Relaxed surfaces of ZrWMn (Imma)

Miller indices refer to the conventional cell with roughly a = 5.3 Å, b = 5.3 Å, c = 7.2 Å. A slab's termination, or an adsorbate's site, needn't be the most stable one. Unless it was free, the lattice is the bulk crystal's, which may come from another functional.

A (011) slab with H added as an adsorbate (1 H, 16 Mn, 16 W and 16 Zr atoms, net moment 0.6 μB), relaxed in RPBE with the first 26 atoms held:
49
Lattice="9.0347 0 0 0 10.5407 0 0 0 23.5835" pbc="T T F"
Mn 3.275 0.011 6.247
Mn 7.792 7.894 6.247
Zr 0.202 0.024 6.901
Zr 4.644 2.68 6.945
Zr 0.127 5.225 6.945
Zr 4.719 7.881 6.901
Mn 4.704 0.018 8.426
W 2.408 1.33 8.379
W 6.93 1.339 8.366
Mn 0.122 2.646 8.448
W 6.914 3.938 8.411
W 2.396 3.967 8.411
Mn 4.639 5.259 8.449
W 2.412 6.566 8.366
W 6.926 6.575 8.379
Mn 0.187 7.887 8.426
W 2.434 9.207 8.361
W 6.951 9.239 8.361
Zr 0.173 0.01 10.004
Zr 4.689 2.638 10.021
Zr 0.172 5.267 10.021
Zr 4.69 7.895 10.004
Mn 1.703 7.906 10.525
Mn 6.221 10.54 10.525
Mn 1.692 2.636 10.558
Mn 6.21 5.269 10.558
Zr 7.742 2.626 11.086
Zr 3.22 5.279 11.08
Zr 7.742 7.908 11.062
Zr 3.22 10.538 11.062
Mn 3.27 7.918 12.636
Mn 7.792 10.535 12.634
W 0.987 1.299 12.727
W 5.503 1.292 12.674
Mn 3.224 2.614 12.686
W 0.964 3.935 12.731
W 5.477 3.975 12.701
Mn 7.728 5.282 12.661
W 0.989 6.6 12.706
W 5.5 6.612 12.718
W 1.002 9.243 12.676
W 5.517 9.203 12.673
Zr 7.791 7.953 14.137
Zr 3.278 10.508 14.14
Zr 7.606 2.621 14.23
Zr 3.198 5.278 14.182
Mn 4.761 2.618 14.831
Mn 0.133 5.283 14.84
H 6.2 2.548 15.833

A (011) slab with H added as an adsorbate (1 H, 16 Mn, 16 W and 16 Zr atoms, net moment 0.1 μB), relaxed in RPBE with the first 26 atoms held:
49
Lattice="9.0347 0 0 0 10.5407 0 0 0 23.5835" pbc="T T F"
Mn 3.275 0.011 6.247
Mn 7.792 7.894 6.247
Zr 0.202 0.024 6.901
Zr 4.644 2.68 6.945
Zr 0.127 5.225 6.945
Zr 4.719 7.881 6.901
Mn 4.704 0.018 8.426
W 2.408 1.33 8.379
W 6.93 1.339 8.366
Mn 0.122 2.646 8.448
W 6.914 3.938 8.411
W 2.396 3.967 8.411
Mn 4.639 5.259 8.449
W 2.412 6.566 8.366
W 6.926 6.575 8.379
Mn 0.187 7.887 8.426
W 2.434 9.207 8.361
W 6.951 9.239 8.361
Zr 0.173 0.01 10.004
Zr 4.689 2.638 10.021
Zr 0.172 5.267 10.021
Zr 4.69 7.895 10.004
Mn 1.703 7.906 10.525
Mn 6.221 10.54 10.525
Mn 1.692 2.636 10.558
Mn 6.21 5.269 10.558
Zr 7.736 2.629 11.083
Zr 3.219 5.281 11.076
Zr 7.74 7.903 11.057
Zr 3.23 10.535 11.053
Mn 3.197 2.61 12.649
Mn 3.279 7.917 12.629
W 1.01 9.213 12.646
W 0.976 1.285 12.745
W 5.488 1.313 12.708
W 0.961 3.935 12.723
W 5.457 3.974 12.711
Mn 7.723 5.296 12.657
W 0.988 6.591 12.7
W 5.493 6.612 12.714
W 5.526 9.215 12.665
Mn 7.774 10.509 12.662
H 8.626 0.818 14.013
Zr 7.776 7.898 14.13
Zr 3.277 10.496 14.125
Zr 7.669 2.703 14.193
Zr 3.191 5.297 14.184
Mn 4.632 2.637 14.84
Mn 0.149 5.279 14.841

A (011) slab with H added as an adsorbate (1 H, 16 Mn, 16 W and 16 Zr atoms, net moment 0.2 μB), relaxed in RPBE with the first 26 atoms held:
49
Lattice="9.0347 0 0 0 10.5407 0 0 0 23.5835" pbc="T T F"
Mn 3.275 0.011 6.247
Mn 7.792 7.894 6.247
Zr 0.202 0.024 6.901
Zr 4.644 2.68 6.945
Zr 0.127 5.225 6.945
Zr 4.719 7.881 6.901
Mn 4.704 0.018 8.426
W 2.408 1.33 8.379
W 6.93 1.339 8.366
Mn 0.122 2.646 8.448
W 6.914 3.938 8.411
W 2.396 3.967 8.411
Mn 4.639 5.259 8.449
W 2.412 6.566 8.366
W 6.926 6.575 8.379
Mn 0.187 7.887 8.426
W 2.434 9.207 8.361
W 6.951 9.239 8.361
Zr 0.173 0.01 10.004
Zr 4.689 2.638 10.021
Zr 0.172 5.267 10.021
Zr 4.69 7.895 10.004
Mn 1.703 7.906 10.525
Mn 6.221 10.54 10.525
Mn 1.692 2.636 10.558
Mn 6.21 5.269 10.558
Zr 3.226 -0.001 11.056
Zr 7.741 2.627 11.076
Zr 3.222 5.273 11.074
Zr 7.735 7.909 11.074
Mn 3.255 7.919 12.603
Mn 7.792 10.538 12.637
W 0.979 1.303 12.711
W 5.506 1.297 12.689
Mn 3.211 2.617 12.656
W 0.961 3.935 12.721
W 5.483 3.974 12.71
Mn 7.733 5.285 12.662
W 0.999 6.599 12.698
W 5.481 6.6 12.74
W 1.011 9.247 12.666
W 5.5 9.214 12.713
Zr 3.243 10.539 14.139
Zr 7.711 2.615 14.18
Zr 3.182 5.256 14.183
H 5.76 7.923 14.182
Zr 7.868 7.935 14.16
Mn 4.64 2.625 14.821
Mn 0.128 5.272 14.836

A (011) slab with OH added as an adsorbate (1 H, 16 Mn, 1 O, 16 W and 16 Zr atoms, net moment 0.7 μB), relaxed in RPBE with the first 26 atoms held:
50
Lattice="9.0347 0 0 0 10.5407 0 0 0 23.5835" pbc="T T F"
Mn 3.275 0.011 6.247
Mn 7.792 7.894 6.247
Zr 0.202 0.024 6.901
Zr 4.644 2.68 6.945
Zr 0.127 5.225 6.945
Zr 4.719 7.881 6.901
Mn 4.704 0.018 8.426
W 2.408 1.33 8.379
W 6.93 1.339 8.366
Mn 0.122 2.646 8.448
W 6.914 3.938 8.411
W 2.396 3.967 8.411
Mn 4.639 5.259 8.449
W 2.412 6.566 8.366
W 6.926 6.575 8.379
Mn 0.187 7.887 8.426
W 2.434 9.207 8.361
W 6.951 9.239 8.361
Zr 0.173 0.01 10.004
Zr 4.689 2.638 10.021
Zr 0.172 5.267 10.021
Zr 4.69 7.895 10.004
Mn 1.703 7.906 10.525
Mn 6.221 10.54 10.525
Mn 1.692 2.636 10.558
Mn 6.21 5.269 10.558
Zr 7.738 2.632 11.078
Zr 3.227 5.275 11.083
Zr 7.741 7.908 11.059
Zr 3.223 10.533 11.075
Mn 3.213 2.619 12.642
Mn 3.268 7.909 12.631
Mn 7.795 10.53 12.635
W 0.998 1.295 12.713
W 5.505 1.303 12.692
W 0.968 3.934 12.731
Mn 7.719 5.282 12.66
W 0.982 6.595 12.701
W 5.499 6.602 12.714
W 1.007 9.23 12.68
W 5.505 9.207 12.676
W 5.47 3.954 12.754
Zr 7.779 7.946 14.134
Zr 3.293 0.027 14.227
Zr 7.714 2.612 14.173
Zr 3.193 5.297 14.186
Mn 0.123 5.273 14.839
Mn 4.563 2.573 14.889
O 3.658 1.118 16.063
H 2.921 1.457 16.597

A (011) slab (16 Mn, 16 W and 16 Zr atoms), relaxed in RPBE with the first 26 atoms held:
48
Lattice="9.0347 0 0 0 10.5407 0 0 0 23.5835" pbc="T T F"
Mn 3.275 0.011 6.247
Mn 7.792 7.894 6.247
Zr 0.202 0.024 6.901
Zr 4.644 2.68 6.945
Zr 0.127 5.225 6.945
Zr 4.719 7.881 6.901
Mn 4.704 0.018 8.426
W 2.408 1.33 8.379
W 6.93 1.339 8.366
Mn 0.122 2.646 8.448
W 6.914 3.938 8.411
W 2.396 3.967 8.411
Mn 4.639 5.259 8.449
W 2.412 6.566 8.366
W 6.926 6.575 8.379
Mn 0.187 7.887 8.426
W 2.434 9.207 8.361
W 6.951 9.239 8.361
Zr 0.173 0.01 10.004
Zr 4.689 2.638 10.021
Zr 0.172 5.267 10.021
Zr 4.69 7.895 10.004
Mn 1.703 7.906 10.525
Mn 6.221 10.54 10.525
Mn 1.692 2.636 10.558
Mn 6.21 5.269 10.558
Zr 7.74 2.626 11.08
Zr 3.223 5.28 11.079
Zr 7.741 7.909 11.061
Zr 3.223 10.538 11.063
Mn 3.272 7.916 12.635
Mn 7.791 10.529 12.634
W 0.983 1.297 12.718
W 5.503 1.302 12.705
Mn 3.208 2.618 12.659
W 0.961 3.937 12.724
W 5.477 3.968 12.723
Mn 7.725 5.289 12.658
W 0.986 6.601 12.705
W 5.501 6.611 12.717
W 0.999 9.237 12.674
W 5.517 9.21 12.674
Zr 7.786 7.954 14.139
Zr 3.266 10.5 14.143
Zr 7.707 2.61 14.181
Zr 3.192 5.295 14.182
Mn 4.636 2.625 14.835
Mn 0.121 5.279 14.837

A (011) slab with N added as an adsorbate (16 Mn, 1 N, 16 W and 16 Zr atoms, net moment 0.1 μB), relaxed in RPBE with the first 26 atoms held:
49
Lattice="9.0347 0 0 0 10.5407 0 0 0 23.5835" pbc="T T F"
Mn 3.275 0.011 6.247
Mn 7.792 7.894 6.247
Zr 0.202 0.024 6.901
Zr 4.644 2.68 6.945
Zr 0.127 5.225 6.945
Zr 4.719 7.881 6.901
Mn 4.704 0.018 8.426
W 2.408 1.33 8.379
W 6.93 1.339 8.366
Mn 0.122 2.646 8.448
W 6.914 3.938 8.411
W 2.396 3.967 8.411
Mn 4.639 5.259 8.449
W 2.412 6.566 8.366
W 6.926 6.575 8.379
Mn 0.187 7.887 8.426
W 2.434 9.207 8.361
W 6.951 9.239 8.361
Zr 0.173 0.01 10.004
Zr 4.689 2.638 10.021
Zr 0.172 5.267 10.021
Zr 4.69 7.895 10.004
Mn 1.703 7.906 10.525
Mn 6.221 10.54 10.525
Mn 1.692 2.636 10.558
Mn 6.21 5.269 10.558
Zr 7.758 7.898 11.042
Zr 7.754 2.639 11.071
Zr 3.236 5.274 11.064
Zr 3.192 10.534 11.094
Mn 7.768 0.005 12.526
Mn 3.249 2.613 12.647
Mn 3.296 7.919 12.626
W 5.522 9.19 12.632
W 5.507 1.328 12.693
W 1.006 3.95 12.699
W 5.498 3.987 12.718
Mn 7.751 5.289 12.656
W 1.021 6.59 12.675
W 5.51 6.605 12.699
W 0.983 9.201 12.807
W 0.97 1.319 12.859
Zr 7.764 7.88 14.116
Zr 7.72 2.701 14.171
Zr 3.236 5.315 14.176
N 1.437 10.513 14.289
Zr 3.432 10.475 14.29
Mn 4.701 2.685 14.85
Mn 0.174 5.291 14.823

A (011) slab (24 Mn, 24 W and 24 Zr atoms), relaxed in r2SCAN:
72
Lattice="9.0872 0 0 0 10.3754 0 0 0 27.905" pbc="T T F"
Mn 3.164 0.003 7.449
Mn 7.707 7.778 7.449
Zr 0.086 0.045 8.172
Zr 4.56 2.658 8.194
Zr 0.016 5.123 8.194
Zr 4.629 7.737 8.172
W 2.323 1.299 9.623
W 6.874 1.322 9.606
W 2.325 3.915 9.635
W 6.869 3.866 9.635
W 2.331 6.459 9.606
W 6.866 6.482 9.623
W 2.339 9.067 9.613
W 6.882 9.089 9.613
Mn 4.613 0.015 9.704
Mn 0.044 2.603 9.726
Mn 4.588 5.178 9.726
Mn 0.07 7.766 9.703
Zr 0.084 0.004 11.257
Zr 4.644 2.595 11.262
Zr 0.1 5.186 11.262
Zr 4.628 7.777 11.257
Mn 6.185 0.003 11.793
Mn 1.635 2.595 11.81
Mn 6.179 5.186 11.81
Mn 1.642 7.778 11.793
Zr 3.152 0.001 12.324
Zr 7.687 2.595 12.332
Zr 3.143 5.185 12.332
Zr 7.696 7.78 12.324
Mn 7.705 -0.001 13.947
Mn 3.161 7.781 13.947
W 0.891 9.075 13.944
W 5.434 9.081 13.944
W 0.887 1.297 13.952
W 5.43 1.297 13.953
Mn 3.156 2.594 13.958
W 0.882 3.893 13.961
W 5.426 3.888 13.961
Mn 7.699 5.187 13.958
W 0.887 6.484 13.952
W 5.43 6.484 13.953
Zr 7.708 2.592 15.581
Zr 3.164 5.189 15.581
Zr 7.717 7.783 15.573
Zr 3.174 10.373 15.573
Mn 4.675 2.59 16.112
Mn 0.131 5.191 16.112
Mn 4.681 7.783 16.095
Mn 0.138 10.373 16.095
Zr 1.689 2.589 16.648
Zr 6.233 5.192 16.648
Zr 1.673 7.783 16.643
Zr 6.216 10.374 16.643
Mn 6.247 2.578 18.201
Mn 1.703 5.203 18.201
Mn 6.272 7.79 18.179
Mn 1.729 10.366 18.179
W 3.986 1.272 18.299
W 8.538 1.294 18.282
W 3.978 3.88 18.292
W 8.521 3.901 18.292
W 3.994 6.487 18.282
W 8.529 6.509 18.299
W 3.991 9.102 18.27
W 8.535 9.054 18.27
Zr 1.688 2.549 19.733
Zr 6.231 5.232 19.733
Zr 1.757 7.846 19.711
Zr 6.3 10.31 19.711
Mn 7.697 2.59 20.456
Mn 3.153 5.191 20.456

A (011) slab (12 Mn, 12 W and 12 Zr atoms), relaxed in r2SCAN with the first 16 atoms held:
36
Lattice="5.1877 0 0 0 9.0872 0 0 0 27.3706" pbc="T T F"
Zr 0 0.092 11.267
Zr 2.594 4.636 11.267
Mn 2.594 1.618 11.802
Mn 0 6.162 11.802
Zr 0 3.144 12.336
Zr 2.594 7.687 12.336
W 1.297 0.887 13.952
W 3.891 0.887 13.952
Mn 2.594 3.158 13.952
W 1.297 5.43 13.952
W 3.891 5.43 13.952
Mn 0 7.702 13.952
Zr 0 3.173 15.569
Zr 2.594 7.717 15.569
Mn 0 0.155 16.103
Mn 2.594 4.699 16.103
Mn 0 3.148 7.463
Mn 2.594 7.691 7.463
Zr 0 0.096 8.145
Zr 2.594 4.64 8.145
W 1.293 2.327 9.626
W 3.894 2.327 9.626
W 1.3 6.87 9.626
W 3.888 6.87 9.626
Mn 2.594 0.059 9.729
Mn 0 4.603 9.729
Zr 2.594 1.689 16.651
Zr 0 6.232 16.651
Mn 0 1.734 18.206
Mn 2.594 6.278 18.206
W 1.286 3.996 18.283
W 3.901 3.996 18.283
W 1.307 8.54 18.283
W 3.88 8.54 18.283
Zr 2.594 1.758 19.684
Zr 0 6.302 19.684
